Relaxed structures: Im-3m Nb(110) on P212121 Ag2GeO3(011)

8 cells of Nb(110) on 1 of Ag2GeO3(011), with [1-10] along [100]; the film is strained by −0.1% and −4.6% in the plane and +3.7% along its normal. The learned potential PET-MAD placed the film on the substrate, for up to three pairs of terminations. DFT then relaxed up to 6 Å on each side of the interface, with the rest of the substrate held and the rest of the film rigid, and the same atoms of each slab alone.

The interface (32 Ag, 16 Ge, 40 Nb and 48 O atoms), relaxed in r2SCAN+rVV10:
136
Lattice="4.6517 0 0 0 12.5717 0 0 0 48" pbc="T T F"
Ag 0.369 7.541 7.342
O 4.19 12.018 7.441
Ag 4.452 2.342 7.452
O 0.346 5.507 7.538
O 1.025 9.469 7.548
Ag 2.628 0.513 8.248
Ge 0.158 10.712 8.367
O 3.234 3.901 8.779
Ag 2.474 7.939 8.864
O 1.297 1.929 9.086
Ge 4.406 5.202 9.117
O 3.654 9.905 9.511
O 1.278 11.47 9.567
Ge 2.094 3.227 9.945
O 3.687 6.48 10.086
O 0.919 4.505 10.299
Ag 4.494 0.912 10.485
Ge 2.45 10.635 10.603
Ag 0.422 7.946 10.94
O 2.88 2.669 11.375
O 3.24 11.903 11.513
O 1.734 9.464 11.65
Ag 2.412 6.06 11.963
Ag 1.905 0.744 12.457
Ag 4.231 3.878 12.489
Ag 0.087 11.121 12.947
O 3.964 7.634 13.181
O 0.927 5.254 13.51
O 0.688 2.038 13.636
Ag 2.747 9.226 13.909
Ge 0.106 6.584 14.301
O 3.365 0.169 14.558
Ag 2.239 3.737 14.609
O 1.399 10.704 14.774
Ge 4.545 1.419 15.041
O 1.286 7.519 15.261
O 3.612 5.853 15.467
Ge 2.22 11.954 15.687
O 3.725 2.668 15.955
Ag 4.565 9.636 16.119
O 1.039 0.632 16.171
Ge 2.432 6.789 16.428
Ag 0.421 4.147 16.82
O 3.014 11.335 17.093
O 3.252 8.119 17.219
O 1.638 5.738 17.548
Ag 2.413 2.252 17.781
Ag 1.905 9.494 18.24
Ag 4.231 0.058 18.271
Ag 0.087 7.3 18.73
O 3.964 3.814 18.963
O 0.927 1.433 19.292
O 0.688 10.788 19.418
Ag 2.747 5.405 19.691
Ge 0.106 2.763 20.083
O 3.365 8.92 20.34
Ag 2.239 12.488 20.392
O 1.399 6.884 20.556
Ge 4.545 10.17 20.824
O 1.286 3.699 21.044
O 3.612 2.033 21.25
Ge 2.22 8.133 21.47
O 3.725 11.419 21.737
Ag 4.565 5.815 21.902
O 1.039 9.383 21.953
Ge 2.432 2.968 22.21
Ag 0.421 0.326 22.602
O 3.014 7.514 22.875
O 3.252 4.298 23.001
O 1.638 1.917 23.33
Ag 2.413 11.003 23.563
Ag 1.905 5.674 24.022
Ag 4.231 8.808 24.054
Ag 0.033 3.643 24.524
O 3.935 12.516 24.809
O 0.723 6.998 25.167
O 0.885 10.183 25.184
Ag 2.715 1.675 25.358
Ge 0.102 11.528 25.969
Ag 2.279 8.776 26.12
O 1.373 3.28 26.19
O 3.418 5.185 26.24
Ge 4.61 6.445 26.618
O 1.247 12.492 26.936
O 3.831 7.836 27.348
O 3.606 11.042 27.281
Ag 4.591 1.942 27.356
Ge 2.257 4.347 27.351
O 1.153 5.758 27.764
Ge 2.709 12.477 28.018
Ag 4.628 9.525 28.767
Ag 2.416 2.387 28.891
Ag 2.135 7.781 28.875
O 2.292 11.585 29.682
O 4.629 0.541 29.956
O 3.859 5.283 30.033
Nb 2.909 9.948 31.012
Nb 0.604 11.503 31.04
Nb 0.618 2.054 31.149
Nb 0.932 5.292 31.139
Nb 2.895 0.507 31.154
Nb 3.159 3.731 31.159
Nb 3.206 6.809 31.21
Nb 0.676 8.386 31.254
Nb 0.632 0.514 33.519
Nb 3.007 2.098 33.545
Nb 0.751 3.668 33.536
Nb 0.66 9.974 33.534
Nb 2.959 11.513 33.487
Nb 3.112 5.246 33.558
Nb 0.777 6.81 33.582
Nb 3.029 8.414 33.556
Nb 3.033 0.531 35.94
Nb 0.707 2.102 35.94
Nb 3.033 3.674 35.94
Nb 0.707 5.245 35.94
Nb 3.033 6.817 35.94
Nb 0.707 8.388 35.94
Nb 3.033 9.96 35.94
Nb 0.707 11.531 35.94
Nb 0.705 0.531 38.352
Nb 3.031 2.102 38.352
Nb 0.705 3.674 38.352
Nb 3.031 5.245 38.352
Nb 0.705 6.816 38.352
Nb 3.031 8.388 38.352
Nb 0.705 9.959 38.352
Nb 3.031 11.531 38.352
Nb 3.03 0.528 40.653
Nb 0.704 2.099 40.653
Nb 3.03 3.671 40.653
Nb 0.704 5.242 40.653
Nb 3.03 6.814 40.653
Nb 0.704 8.385 40.653
Nb 3.03 9.957 40.653
Nb 0.704 11.528 40.653

The slab of P212121 Ag2GeO3(011) alone (32 Ag, 16 Ge and 48 O atoms), relaxed in r2SCAN+rVV10:
96
Lattice="4.6517 0 0 0 12.5717 0 0 0 35.84" pbc="T T F"
Ag 0.369 7.541 7.011
Ag 4.452 2.342 7.12
O 4.19 12.018 7.109
O 0.346 5.507 7.207
O 1.025 9.469 7.217
Ag 2.628 0.513 7.916
Ge 0.158 10.712 8.036
O 3.234 3.901 8.447
Ag 2.474 7.939 8.532
O 1.297 1.929 8.754
Ge 4.406 5.202 8.785
O 3.654 9.905 9.179
O 1.278 11.47 9.236
Ge 2.094 3.227 9.614
O 3.687 6.48 9.754
O 0.919 4.505 9.967
Ag 4.494 0.912 10.153
Ge 2.45 10.635 10.271
Ag 0.422 7.946 10.608
O 2.88 2.669 11.043
O 3.24 11.903 11.181
O 1.734 9.464 11.319
Ag 2.412 6.06 11.632
Ag 1.905 0.744 12.126
Ag 4.231 3.878 12.158
Ag 0.087 11.121 12.616
O 3.964 7.634 12.849
O 0.927 5.254 13.178
O 0.688 2.038 13.304
Ag 2.747 9.226 13.577
Ge 0.106 6.584 13.969
O 3.365 0.169 14.226
Ag 2.239 3.737 14.278
O 1.399 10.704 14.442
Ge 4.545 1.419 14.71
O 1.286 7.519 14.93
O 3.612 5.853 15.136
Ge 2.22 11.954 15.356
O 3.725 2.668 15.623
O 1.039 0.632 15.84
Ag 4.565 9.636 15.788
Ge 2.432 6.789 16.096
Ag 0.421 4.147 16.488
O 3.014 11.335 16.761
O 3.252 8.119 16.887
O 1.638 5.738 17.216
Ag 2.413 2.252 17.45
Ag 4.231 0.058 17.94
Ag 1.905 9.494 17.908
Ag 0.087 7.3 18.398
O 3.964 3.814 18.631
O 0.927 1.433 18.961
O 0.688 10.788 19.087
Ag 2.747 5.405 19.36
Ge 0.106 2.763 19.751
O 3.365 8.92 20.008
Ag 2.239 12.488 20.06
O 1.399 6.884 20.225
Ge 4.545 10.17 20.492
O 1.286 3.699 20.712
O 3.612 2.033 20.918
Ge 2.22 8.133 21.138
O 3.725 11.419 21.406
Ag 4.565 5.815 21.57
O 1.039 9.383 21.622
Ge 2.432 2.968 21.879
Ag 0.421 0.326 22.271
O 3.014 7.514 22.544
O 3.252 4.298 22.669
O 1.638 1.917 22.999
Ag 2.413 11.003 23.232
Ag 1.905 5.674 23.69
Ag 4.231 8.808 23.722
Ag 0.087 3.487 24.2
O 4.046 0.117 24.537
O 0.897 10.245 24.659
O 0.539 6.875 24.785
Ag 2.729 1.632 25.246
Ag 2.129 8.618 25.644
Ge 0.087 11.495 25.575
O 3.286 5.012 25.894
O 1.341 3.106 26.082
Ge 4.433 6.314 26.23
O 3.542 10.642 26.569
O 1.262 12.207 26.71
O 3.586 7.611 27.038
Ge 2.089 4.359 27.065
Ag 0.141 1.626 27.295
O 0.961 5.705 27.397
Ge 2.446 11.38 27.804
Ag 0.233 9.057 27.885
O 2.665 3.99 28.632
O 3.31 0.016 28.668
Ag 2.111 7.346 28.729
O 1.855 10.04 28.712
Ag 2.679 1.956 28.812

The strained slab of Im-3m Nb(110) alone (40 Nb atoms), relaxed in r2SCAN+rVV10:
40
Lattice="4.6517 0 0 0 12.5717 0 0 0 23.04" pbc="T T F"
Nb 3.024 0.539 6.797
Nb 0.698 2.111 6.797
Nb 3.024 3.682 6.797
Nb 0.698 5.253 6.797
Nb 3.024 6.825 6.797
Nb 0.698 8.396 6.797
Nb 3.024 9.968 6.797
Nb 0.698 11.539 6.797
Nb 0.698 0.539 9.12
Nb 3.024 2.111 9.12
Nb 0.698 3.682 9.12
Nb 3.024 5.254 9.12
Nb 0.698 6.825 9.12
Nb 3.024 8.397 9.12
Nb 0.698 9.968 9.12
Nb 3.024 11.54 9.12
Nb 3.024 0.54 11.517
Nb 0.698 2.112 11.517
Nb 3.024 3.683 11.517
Nb 0.698 5.255 11.517
Nb 3.024 6.826 11.517
Nb 0.698 8.397 11.517
Nb 3.024 9.969 11.517
Nb 0.698 11.54 11.517
Nb 0.697 0.54 13.929
Nb 3.023 2.111 13.929
Nb 0.697 3.683 13.929
Nb 3.023 5.254 13.929
Nb 0.697 6.826 13.929
Nb 3.023 8.397 13.929
Nb 0.697 9.969 13.929
Nb 3.023 11.54 13.929
Nb 3.022 0.537 16.23
Nb 0.696 2.109 16.23
Nb 3.022 3.68 16.23
Nb 0.696 5.252 16.23
Nb 3.022 6.823 16.23
Nb 0.696 8.395 16.23
Nb 3.022 9.966 16.23
Nb 0.696 11.537 16.23

The interface (32 Ag, 16 Ge, 40 Nb and 48 O atoms), relaxed in r2SCAN+rVV10:
136
Lattice="4.6517 0 0 0 12.5717 0 0 0 48" pbc="T T F"
Ag 2.517 10.184 7.165
Ag 3.954 7.6 7.367
O 4.1 11.543 7.663
O 0.884 9.113 7.961
O 0.561 5.98 8.169
Ag 2.828 0.493 8.48
Ge 0.13 10.443 8.845
O 3.308 3.965 9.024
O 1.449 1.829 9.33
Ag 2.044 7.371 9.292
Ge 4.471 5.182 9.509
O 1.282 11.32 9.85
O 3.593 9.69 9.949
Ge 2.206 3.157 10.145
O 3.7 6.411 10.542
O 0.992 4.391 10.601
Ag 4.572 0.972 10.72
Ge 2.441 10.584 10.992
Ag 0.354 7.928 11.399
O 2.98 2.631 11.621
O 3.255 11.911 11.774
O 1.649 9.498 12.067
Ag 2.352 5.955 12.262
Ag 1.905 0.744 12.781
Ag 4.231 3.878 12.813
Ag 0.087 11.121 13.271
O 3.964 7.634 13.505
O 0.927 5.254 13.834
O 0.688 2.038 13.96
Ag 2.747 9.226 14.233
Ge 0.106 6.584 14.624
O 3.365 0.169 14.881
Ag 2.239 3.737 14.933
O 1.399 10.704 15.098
Ge 4.545 1.419 15.365
O 1.286 7.519 15.585
O 3.612 5.853 15.791
Ge 2.22 11.954 16.011
O 3.725 2.668 16.279
Ag 4.565 9.636 16.443
O 1.039 0.632 16.495
Ge 2.432 6.789 16.752
Ag 0.421 4.147 17.144
O 3.014 11.335 17.417
O 3.252 8.119 17.543
O 1.638 5.738 17.872
Ag 2.413 2.252 18.105
Ag 4.231 0.058 18.595
Ag 1.905 9.494 18.564
Ag 0.087 7.3 19.054
O 3.964 3.814 19.287
O 0.927 1.433 19.616
O 0.688 10.788 19.742
Ag 2.747 5.405 20.015
Ge 0.106 2.763 20.407
O 3.365 8.92 20.664
Ag 2.239 12.488 20.715
O 1.399 6.884 20.88
Ge 4.545 10.17 21.148
O 1.286 3.699 21.367
O 3.612 2.033 21.574
Ge 2.22 8.133 21.794
O 3.725 11.419 22.061
Ag 4.565 5.815 22.226
O 1.039 9.383 22.277
Ge 2.432 2.968 22.534
Ag 0.421 0.326 22.926
O 3.014 7.514 23.199
O 3.252 4.298 23.325
O 1.638 1.917 23.654
Ag 2.413 11.003 23.887
Ag 1.905 5.674 24.346
Ag 4.231 8.808 24.378
O 3.655 0.163 24.78
Ag 0.212 3.441 24.868
O 0.737 10.338 25.182
Ag 2.567 2.003 25.795
Ge 4.534 11.72 25.855
O 0.949 5.272 26.387
Ag 2.412 8.958 26.404
O 1.148 0.162 26.53
O 3.48 11.037 27.146
O 3.093 6.697 27.388
O 0.473 8.667 27.502
Ag 4.32 3.629 27.62
Ge 2.052 5.26 27.784
O 3.132 1.086 27.876
Ge 2.211 12.129 27.878
Ge 4.392 7.386 28.341
Ag 2.095 2.897 28.94
Ag 0.74 10.364 28.984
Ag 0.271 0.971 29.125
O 0.927 6.265 29.13
O 3.611 8.208 29.789
O 3.208 5.551 30.124
O 3.307 11.886 30.191
Nb 0.272 5.507 31.207
Nb 2.501 7.136 31.236
Nb 2.554 0.875 31.301
Nb 2.596 10.327 31.326
Nb 0.161 2.54 31.443
Nb 2.591 4.053 31.399
Nb 0.179 8.746 31.406
Nb 0.327 11.866 31.427
Nb 2.53 5.602 33.717
Nb 0.197 7.149 33.689
Nb 2.532 8.715 33.718
Nb 2.562 11.888 33.732
Nb 0.214 0.891 33.752
Nb 2.526 2.444 33.77
Nb 0.211 4.043 33.782
Nb 0.235 10.289 33.765
Nb 2.525 0.882 36.147
Nb 0.199 2.453 36.147
Nb 2.525 4.024 36.147
Nb 0.199 5.596 36.147
Nb 2.525 7.167 36.147
Nb 0.199 8.739 36.147
Nb 2.525 10.31 36.147
Nb 0.199 11.882 36.147
Nb 0.198 0.881 38.559
Nb 2.524 2.453 38.559
Nb 0.198 4.024 38.559
Nb 2.524 5.596 38.559
Nb 0.198 7.167 38.559
Nb 2.524 8.739 38.559
Nb 0.198 10.31 38.559
Nb 2.524 11.882 38.559
Nb 2.522 0.879 40.86
Nb 0.197 2.45 40.86
Nb 2.522 4.022 40.86
Nb 0.197 5.593 40.86
Nb 2.522 7.165 40.86
Nb 0.197 8.736 40.86
Nb 2.522 10.308 40.86
Nb 0.197 11.879 40.86

The slab of P212121 Ag2GeO3(011) alone (32 Ag, 16 Ge and 48 O atoms), relaxed in r2SCAN+rVV10:
96
Lattice="4.6517 0 0 0 12.5717 0 0 0 35.84" pbc="T T F"
Ag 2.517 10.184 6.506
Ag 3.954 7.6 6.708
O 4.1 11.543 7.005
O 0.884 9.113 7.303
O 0.561 5.98 7.511
Ag 2.828 0.493 7.822
Ge 0.13 10.443 8.186
O 3.308 3.965 8.366
Ag 2.044 7.371 8.633
O 1.449 1.829 8.671
Ge 4.471 5.182 8.85
O 1.282 11.32 9.191
O 3.593 9.69 9.29
Ge 2.206 3.157 9.486
O 0.992 4.391 9.942
O 3.7 6.411 9.884
Ag 4.572 0.972 10.061
Ge 2.441 10.584 10.334
Ag 0.354 7.928 10.741
O 2.98 2.631 10.962
O 3.255 11.911 11.115
O 1.649 9.498 11.409
Ag 2.352 5.955 11.603
Ag 1.905 0.744 12.123
Ag 4.231 3.878 12.154
Ag 0.087 11.121 12.613
O 3.964 7.634 12.846
O 0.927 5.254 13.175
O 0.688 2.038 13.301
Ag 2.747 9.226 13.574
Ge 0.106 6.584 13.966
O 3.365 0.169 14.223
Ag 2.239 3.737 14.274
O 1.399 10.704 14.439
Ge 4.545 1.419 14.707
O 1.286 7.519 14.926
O 3.612 5.853 15.133
Ge 2.22 11.954 15.353
O 3.725 2.668 15.62
O 1.039 0.632 15.836
Ag 4.565 9.636 15.785
Ge 2.432 6.789 16.093
Ag 0.421 4.147 16.485
O 3.014 11.335 16.758
O 3.252 8.119 16.884
O 1.638 5.738 17.213
Ag 2.413 2.252 17.446
Ag 4.231 0.058 17.937
Ag 1.905 9.494 17.905
Ag 0.087 7.3 18.395
O 3.964 3.814 18.628
O 0.927 1.433 18.957
O 0.688 10.788 19.083
Ag 2.747 5.405 19.356
Ge 0.106 2.763 19.748
O 3.365 8.92 20.005
Ag 2.239 12.488 20.057
O 1.399 6.884 20.221
Ge 4.545 10.17 20.489
O 1.286 3.699 20.709
O 3.612 2.033 20.915
Ge 2.22 8.133 21.135
O 3.725 11.419 21.402
Ag 4.565 5.815 21.567
O 1.039 9.383 21.619
Ge 2.432 2.968 21.876
Ag 0.421 0.326 22.268
O 3.014 7.514 22.54
O 3.252 4.298 22.666
O 1.638 1.917 22.996
Ag 2.413 11.003 23.229
Ag 1.905 5.674 23.687
Ag 4.231 8.808 23.719
Ag 0.04 3.573 24.223
O 3.978 0.045 24.427
O 0.938 10.206 24.743
O 0.652 6.922 24.881
Ag 2.674 1.611 25.085
Ge 0.116 11.537 25.508
Ag 2.249 8.571 25.777
O 3.321 5.142 25.887
O 1.373 3.12 25.97
Ge 4.531 6.38 26.348
O 1.254 12.442 26.559
O 3.605 10.799 26.651
Ge 2.15 4.36 26.984
Ag 4.348 2.194 27.19
O 3.765 7.705 27.169
O 0.983 5.575 27.472
Ge 2.455 11.688 27.641
Ag 0.492 9.064 28.001
O 2.892 3.579 28.339
O 3.197 0.449 28.526
O 1.767 10.593 28.82
Ag 1.616 1.965 29.112
Ag 0.202 11.979 29.349

The interface (32 Ag, 16 Ge, 40 Nb and 48 O atoms), relaxed in r2SCAN+rVV10:
136
Lattice="4.6517 0 0 0 12.5717 0 0 0 48" pbc="T T F"
Ag 2.457 10.081 7.066
Ag 2.413 5.587 7.277
O 4.053 11.432 7.576
O 0.24 5.676 7.656
O 0.853 8.966 7.94
Ag 2.78 0.399 8.38
Ge 0.115 10.334 8.737
O 3.289 3.857 8.87
Ag 2.202 7.644 9.106
O 1.404 1.784 9.214
Ge 4.464 5.141 9.249
O 1.255 11.273 9.725
O 3.593 9.655 9.909
Ge 2.166 3.112 10.019
O 3.684 6.404 10.22
O 1.004 4.438 10.367
Ag 4.549 0.89 10.578
Ge 2.406 10.566 10.884
Ag 0.363 7.872 11.213
O 2.939 2.656 11.504
O 3.227 11.904 11.643
O 1.61 9.481 11.96
Ag 2.386 5.972 12.073
Ag 1.905 0.744 12.627
Ag 4.231 3.878 12.659
Ag 0.087 11.121 13.117
O 3.964 7.634 13.35
O 0.927 5.254 13.68
O 0.688 2.038 13.806
Ag 2.747 9.226 14.078
Ge 0.106 6.584 14.47
O 3.365 0.169 14.727
Ag 2.239 3.737 14.779
O 1.399 10.704 14.944
Ge 4.545 1.419 15.211
O 1.286 7.519 15.431
O 3.612 5.853 15.637
Ge 2.22 11.954 15.857
O 3.725 2.668 16.124
O 1.039 0.632 16.341
Ag 4.565 9.636 16.289
Ge 2.432 6.789 16.598
Ag 0.421 4.147 16.99
O 3.014 11.335 17.263
O 3.252 8.119 17.389
O 1.638 5.738 17.718
Ag 2.413 2.252 17.951
Ag 4.231 0.058 18.441
Ag 1.905 9.494 18.409
Ag 0.087 7.3 18.899
O 3.964 3.814 19.133
O 0.927 1.433 19.462
O 0.688 10.788 19.588
Ag 2.747 5.405 19.861
Ge 0.106 2.763 20.253
O 3.365 8.92 20.51
Ag 2.239 12.488 20.561
O 1.399 6.884 20.726
Ge 4.545 10.17 20.993
O 1.286 3.699 21.213
O 3.612 2.033 21.42
Ge 2.22 8.133 21.639
O 3.725 11.419 21.907
Ag 4.565 5.815 22.072
O 1.039 9.383 22.123
Ge 2.432 2.968 22.38
Ag 0.421 0.326 22.772
O 3.014 7.514 23.045
O 3.252 4.298 23.171
O 1.638 1.917 23.5
Ag 2.413 11.003 23.733
Ag 1.905 5.674 24.192
Ag 4.231 8.808 24.224
Ag 0.169 3.387 24.673
Ag 2.441 0.913 25.311
O 0.641 6.915 25.276
O 1.081 10.065 25.367
O 4.56 0.14 25.485
O 3.574 4.814 26.323
Ag 2.321 8.537 26.317
Ge 0.472 11.345 26.377
Ge 4.626 6.219 26.7
Ag 4.328 1.97 27.072
O 1.921 2.693 27.214
O 3.72 7.434 27.542
O 1.637 12.125 27.515
Ge 2.45 4.293 27.622
O 3.976 10.588 27.554
O 1.224 5.559 27.789
Ge 2.966 11.643 28.546
O 3.35 4.377 29.12
O 3.773 0.488 29.161
Ag 1.443 1.653 29.246
Ag 4.551 8.835 29.182
Ag 2.185 7.208 29.262
O 2.392 10.854 30.046
Nb 3.614 4.432 31.065
Nb 3.792 1.283 31.192
Nb 1.688 9.114 31.39
Nb 3.991 10.644 31.544
Nb 1.493 12.26 31.455
Nb 1.349 2.894 31.625
Nb 1.373 5.969 31.565
Nb 3.936 7.503 31.57
Nb 1.489 1.247 33.812
Nb 3.781 2.833 33.781
Nb 3.938 9.111 33.842
Nb 1.606 10.695 33.83
Nb 3.867 12.31 33.791
Nb 1.493 4.411 33.868
Nb 3.827 5.929 33.857
Nb 1.56 7.55 33.872
Nb 3.865 1.258 36.227
Nb 1.539 2.83 36.227
Nb 3.865 4.401 36.227
Nb 1.539 5.973 36.227
Nb 3.865 7.544 36.227
Nb 1.539 9.116 36.227
Nb 3.865 10.687 36.227
Nb 1.539 12.259 36.227
Nb 1.538 1.258 38.639
Nb 3.864 2.83 38.639
Nb 1.538 4.401 38.639
Nb 3.864 5.973 38.639
Nb 1.538 7.544 38.639
Nb 3.864 9.115 38.639
Nb 1.538 10.687 38.639
Nb 3.864 12.258 38.639
Nb 3.862 1.256 40.939
Nb 1.537 2.827 40.939
Nb 3.862 4.399 40.939
Nb 1.537 5.97 40.939
Nb 3.862 7.541 40.939
Nb 1.537 9.113 40.939
Nb 3.862 10.684 40.939
Nb 1.537 12.256 40.939

The slab of P212121 Ag2GeO3(011) alone (32 Ag, 16 Ge and 48 O atoms), relaxed in r2SCAN+rVV10:
96
Lattice="4.6517 0 0 0 12.5717 0 0 0 35.84" pbc="T T F"
Ag 2.457 10.081 6.788
Ag 2.413 5.587 7
O 4.053 11.432 7.298
O 0.24 5.676 7.379
O 0.853 8.966 7.662
Ag 2.78 0.399 8.102
Ge 0.115 10.334 8.459
O 3.289 3.857 8.592
Ag 2.202 7.644 8.828
O 1.404 1.784 8.937
Ge 4.464 5.141 8.972
O 1.255 11.273 9.448
O 3.593 9.655 9.632
Ge 2.166 3.112 9.741
O 3.684 6.404 9.942
O 1.004 4.438 10.089
Ag 4.549 0.89 10.3
Ge 2.406 10.566 10.607
Ag 0.363 7.872 10.935
O 2.939 2.656 11.226
O 3.227 11.904 11.365
O 1.61 9.481 11.683
Ag 2.386 5.972 11.795
Ag 1.905 0.744 12.349
Ag 4.231 3.878 12.381
Ag 0.087 11.121 12.839
O 3.964 7.634 13.072
O 0.927 5.254 13.402
O 0.688 2.038 13.528
Ag 2.747 9.226 13.801
Ge 0.106 6.584 14.193
O 3.365 0.169 14.45
Ag 2.239 3.737 14.501
O 1.399 10.704 14.666
Ge 4.545 1.419 14.933
O 1.286 7.519 15.153
O 3.612 5.853 15.359
Ge 2.22 11.954 15.579
O 3.725 2.668 15.847
Ag 4.565 9.636 16.011
O 1.039 0.632 16.063
Ge 2.432 6.789 16.32
Ag 0.421 4.147 16.712
O 3.014 11.335 16.985
O 3.252 8.119 17.111
O 1.638 5.738 17.44
Ag 2.413 2.252 17.673
Ag 1.905 9.494 18.131
Ag 4.231 0.058 18.163
Ag 0.087 7.3 18.622
O 3.964 3.814 18.855
O 0.927 1.433 19.184
O 0.688 10.788 19.31
Ag 2.747 5.405 19.583
Ge 0.106 2.763 19.975
O 3.365 8.92 20.232
Ag 2.239 12.488 20.283
O 1.399 6.884 20.448
Ge 4.545 10.17 20.715
O 1.286 3.699 20.935
O 3.612 2.033 21.142
Ge 2.22 8.133 21.362
O 3.725 11.419 21.629
Ag 4.565 5.815 21.794
O 1.039 9.383 21.845
Ge 2.432 2.968 22.102
Ag 0.421 0.326 22.494
O 3.014 7.514 22.767
O 3.252 4.298 22.893
O 1.638 1.917 23.222
Ag 2.413 11.003 23.455
Ag 1.905 5.674 23.914
Ag 4.231 8.808 23.946
Ag 0.087 3.488 24.425
O 4.045 0.12 24.76
O 0.896 10.247 24.881
O 0.54 6.876 25.008
Ag 2.728 1.636 25.47
Ge 0.087 11.499 25.796
Ag 2.129 8.623 25.867
O 3.285 5.016 26.12
O 1.34 3.111 26.308
Ge 4.433 6.318 26.454
O 3.543 10.646 26.792
O 1.264 12.212 26.93
Ge 2.088 4.364 27.291
O 3.587 7.618 27.261
Ag 0.14 1.629 27.519
O 0.961 5.711 27.622
Ge 2.447 11.386 28.026
Ag 0.235 9.063 28.108
O 3.313 0.023 28.886
O 2.662 3.997 28.859
O 1.855 10.048 28.936
Ag 2.678 1.962 29.036
Ag 2.112 7.353 28.951
